Relaxed structures from a DFT study of these cases:
- Cl in place of one Al atom in the top plane of the Al-terminated RuAl(100) surface
- Cl in place of one Al atom 2.8 Å below the Al-terminated RuAl(100) surface
- Cl in place of one Al atom 5.8 Å below the Al-terminated RuAl(100) surface

They can include metastable forms, forms that only their symmetry keeps from distorting, and reference structures, such as a clean host or a free molecule. Many lattices were held, and may come from another functional. Learned potentials proposed many of the starting structures, and made any amorphous part.

A slab (39 Al, 1 Cl and 32 Ru atoms), relaxed in rev-vdW-DF2 with the first 24 atoms held:
72
Lattice="8.4615 0 0 0 8.4615 0 0 0 25.5" pbc="T T F"
Al 0 0 5.5
Al 4.231 0 5.5
Al 2.115 2.115 5.5
Al 6.346 2.115 5.5
Al 0 4.231 5.5
Al 4.231 4.231 5.5
Al 2.115 6.346 5.5
Al 6.346 6.346 5.5
Ru 2.115 0 6.996
Ru 6.346 0 6.996
Ru 0 2.115 6.996
Ru 4.231 2.115 6.996
Ru 2.115 4.231 6.996
Ru 6.346 4.231 6.996
Ru 0 6.346 6.996
Ru 4.231 6.346 6.996
Al 0 0 8.492
Al 4.231 0 8.492
Al 2.115 2.115 8.492
Al 6.346 2.115 8.492
Al 0 4.231 8.492
Al 4.231 4.231 8.492
Al 2.115 6.346 8.492
Al 6.346 6.346 8.492
Ru 2.116 0 9.988
Ru 6.346 0 9.988
Ru 0 2.115 9.984
Ru 4.231 2.115 9.988
Ru 2.116 4.231 9.984
Ru 6.346 4.231 9.984
Ru 0 6.346 9.984
Ru 4.231 6.346 9.988
Al 0 0 11.47
Al 4.231 0 11.478
Al 2.116 2.115 11.473
Al 6.346 2.115 11.473
Al 0 4.231 11.467
Al 4.231 4.231 11.47
Al 2.115 6.346 11.473
Al 6.346 6.346 11.473
Ru 2.108 -0.001 12.98
Ru 6.355 0 12.98
Ru 0 2.112 12.961
Ru 4.232 2.123 12.98
Ru 2.119 4.231 12.961
Ru 6.344 4.231 12.961
Ru 0 6.349 12.961
Ru 4.231 6.338 12.98
Al 4.232 -0.001 14.377
Al 2.131 2.1 14.442
Al 6.332 2.1 14.442
Al 0.002 4.23 14.41
Al 2.131 6.361 14.442
Al 6.331 6.361 14.442
Al 4.232 4.23 14.45
Al 0.001 8.46 14.45
Ru 0.001 2.098 15.953
Ru 2.133 4.23 15.954
Ru 6.332 4.23 15.953
Ru 0.001 6.36 15.953
Ru 6.272 0 16.139
Ru 4.232 2.039 16.139
Ru 4.232 6.421 16.139
Ru 2.192 8.461 16.139
Al 0.001 4.23 17.224
Al 2.026 2.205 17.292
Al 6.438 2.205 17.292
Al 4.233 4.229 17.266
Al 2.026 6.255 17.292
Al 6.437 6.256 17.292
Al 0.002 8.459 17.266
Cl 4.232 0 17.403

A slab (39 Al, 1 Cl and 32 Ru atoms), relaxed in rev-vdW-DF2 with the first 24 atoms held:
72
Lattice="8.4615 0 0 0 8.4615 0 0 0 25.5" pbc="T T F"
Al 0 0 5.5
Al 4.231 0 5.5
Al 2.115 2.115 5.5
Al 6.346 2.115 5.5
Al 0 4.231 5.5
Al 4.231 4.231 5.5
Al 2.115 6.346 5.5
Al 6.346 6.346 5.5
Ru 2.115 0 6.996
Ru 6.346 0 6.996
Ru 0 2.115 6.996
Ru 4.231 2.115 6.996
Ru 2.115 4.231 6.996
Ru 6.346 4.231 6.996
Ru 0 6.346 6.996
Ru 4.231 6.346 6.996
Al 0 0 8.492
Al 4.231 0 8.492
Al 2.115 2.115 8.492
Al 6.346 2.115 8.492
Al 0 4.231 8.492
Al 4.231 4.231 8.492
Al 2.115 6.346 8.492
Al 6.346 6.346 8.492
Ru 2.118 0 9.989
Ru 6.344 0 9.989
Ru 0 2.116 9.984
Ru 4.231 2.113 9.989
Ru 2.115 4.231 9.985
Ru 6.347 4.231 9.984
Ru 0 6.346 9.984
Ru 4.231 6.349 9.989
Al 0.001 -0.001 11.47
Al 4.232 -0.001 11.483
Al 2.118 2.113 11.471
Al 6.345 2.116 11.472
Al 4.232 4.23 11.47
Al 8.459 4.233 11.472
Al 2.115 6.348 11.472
Al 6.346 6.347 11.473
Ru 2.107 0.001 12.969
Ru 6.358 0.002 12.966
Ru 0.003 2.112 12.956
Ru 4.23 2.125 12.969
Ru 2.119 4.228 12.956
Ru 6.341 4.23 12.962
Ru 4.229 6.335 12.966
Ru 0.001 6.352 12.962
Al 6.359 2.128 14.44
Al 0.001 4.23 14.434
Al 2.103 6.333 14.44
Al 6.351 6.342 14.436
Al 4.237 8.456 14.435
Al 0.004 0.003 14.468
Al 2.105 2.126 14.451
Al 4.229 4.228 14.468
Ru 2.189 0.019 15.985
Ru 6.292 0.014 15.969
Ru 4.213 2.042 15.986
Ru 0.017 2.121 15.997
Ru 2.109 4.214 15.997
Ru 6.352 4.232 15.994
Ru 8.46 6.341 15.994
Ru 4.218 6.4 15.968
Al 0.004 0.005 17.215
Al 4.226 4.227 17.215
Al 6.332 2.096 17.265
Al 0.006 4.225 17.262
Al 2.136 6.361 17.265
Al 6.317 6.376 17.252
Al 2.136 2.095 17.46
Cl 2.132 2.099 19.654

A slab (39 Al, 1 Cl and 32 Ru atoms), relaxed in rev-vdW-DF2 with the first 24 atoms held:
72
Lattice="8.4615 0 0 0 8.4615 0 0 0 25.5" pbc="T T F"
Al 0 0 5.5
Al 4.231 0 5.5
Al 2.115 2.115 5.5
Al 6.346 2.115 5.5
Al 0 4.231 5.5
Al 4.231 4.231 5.5
Al 2.115 6.346 5.5
Al 6.346 6.346 5.5
Ru 2.115 0 6.996
Ru 6.346 0 6.996
Ru 0 2.115 6.996
Ru 4.231 2.115 6.996
Ru 2.115 4.231 6.996
Ru 6.346 4.231 6.996
Ru 0 6.346 6.996
Ru 4.231 6.346 6.996
Al 0 0 8.492
Al 4.231 0 8.492
Al 2.115 2.115 8.492
Al 6.346 2.115 8.492
Al 0 4.231 8.492
Al 4.231 4.231 8.492
Al 2.115 6.346 8.492
Al 6.346 6.346 8.492
Ru 2.102 0 9.986
Ru 6.359 0 9.986
Ru 0 2.121 9.993
Ru 4.231 2.129 9.986
Ru 2.11 4.231 9.993
Ru 6.352 4.231 9.993
Ru 0 6.341 9.993
Ru 4.231 6.333 9.986
Al 4.231 0 11.355
Al 0 0 11.477
Al 2.115 2.116 11.489
Al 6.347 2.116 11.489
Al 0 4.231 11.507
Al 4.231 4.231 11.477
Al 2.115 6.345 11.489
Al 6.347 6.345 11.488
Ru 2.149 0 13.025
Ru 6.313 0 13.025
Ru 0 2.09 12.98
Ru 4.231 2.082 13.025
Ru 2.141 4.231 12.98
Ru 6.32 4.231 12.98
Ru 0 6.372 12.98
Ru 4.231 6.38 13.025
Cl 4.231 0 14.07
Al 0 0 14.486
Al 2.079 2.152 14.502
Al 6.382 2.152 14.502
Al 0 4.231 14.459
Al 4.231 4.231 14.486
Al 2.079 6.31 14.502
Al 6.382 6.311 14.502
Ru 0 2.127 16.042
Ru 2.104 4.231 16.042
Ru 6.356 4.232 16.042
Ru 0 6.335 16.042
Ru 2.079 0 16.073
Ru 6.381 0.001 16.073
Ru 4.23 2.152 16.074
Ru 4.23 6.311 16.073
Al 4.23 0.001 17.248
Al 8.461 0 17.312
Al 2.112 2.12 17.318
Al 6.349 2.12 17.317
Al 4.23 4.232 17.312
Al 8.46 4.231 17.316
Al 2.112 6.343 17.317
Al 6.349 6.344 17.317

A slab (39 Al, 1 Cl and 32 Ru atoms), relaxed in rev-vdW-DF2 with the first 24 atoms held:
72
Lattice="8.4615 0 0 0 8.4615 0 0 0 25.5" pbc="T T F"
Al 0 0 5.5
Al 4.231 0 5.5
Al 2.115 2.115 5.5
Al 6.346 2.115 5.5
Al 0 4.231 5.5
Al 4.231 4.231 5.5
Al 2.115 6.346 5.5
Al 6.346 6.346 5.5
Ru 2.115 0 6.996
Ru 6.346 0 6.996
Ru 0 2.115 6.996
Ru 4.231 2.115 6.996
Ru 2.115 4.231 6.996
Ru 6.346 4.231 6.996
Ru 0 6.346 6.996
Ru 4.231 6.346 6.996
Al 0 0 8.492
Al 4.231 0 8.492
Al 2.115 2.115 8.492
Al 6.346 2.115 8.492
Al 0 4.231 8.492
Al 4.231 4.231 8.492
Al 2.115 6.346 8.492
Al 6.346 6.346 8.492
Ru 0.002 2.127 9.983
Ru 4.233 2.119 9.982
Ru 2.122 4.229 9.982
Ru 6.343 4.229 9.982
Ru 0.002 6.332 9.984
Ru 4.232 6.34 9.982
Ru 2.129 8.46 9.984
Ru 6.334 8.46 9.983
Al 2.167 2.16 11.48
Al 6.302 2.16 11.479
Al 0.004 4.228 11.486
Al 4.235 4.227 11.516
Al 2.167 6.295 11.481
Al 6.301 6.295 11.48
Al 4.234 8.458 11.486
Cl 0.005 8.456 11.843
Ru 0.005 2.071 12.955
Ru 4.236 2.085 13.009
Ru 2.095 4.226 13.009
Ru 6.377 4.226 13.009
Ru 0.005 6.381 12.955
Ru 4.236 6.366 13.009
Ru 2.081 8.457 12.955
Ru 6.39 8.456 12.955
Al 2.123 2.11 14.479
Al 6.353 2.109 14.479
Al 0.007 4.224 14.49
Al 4.238 4.224 14.469
Al 2.123 6.339 14.479
Al 6.352 6.339 14.479
Al 4.238 8.455 14.49
Al 0.007 8.456 14.599
Ru 4.239 2.105 16.048
Ru 2.121 4.223 16.048
Ru 6.357 4.223 16.048
Ru 4.239 6.341 16.048
Ru 0.008 2.111 16.053
Ru 0.008 6.336 16.052
Ru 2.126 8.454 16.052
Ru 6.351 8.454 16.053
Al 2.127 2.111 17.305
Al 6.35 2.112 17.305
Al 0.008 4.224 17.311
Al 4.238 4.224 17.296
Al 2.126 6.336 17.305
Al 6.351 6.336 17.305
Al 0.008 8.455 17.329
Al 4.238 8.454 17.311
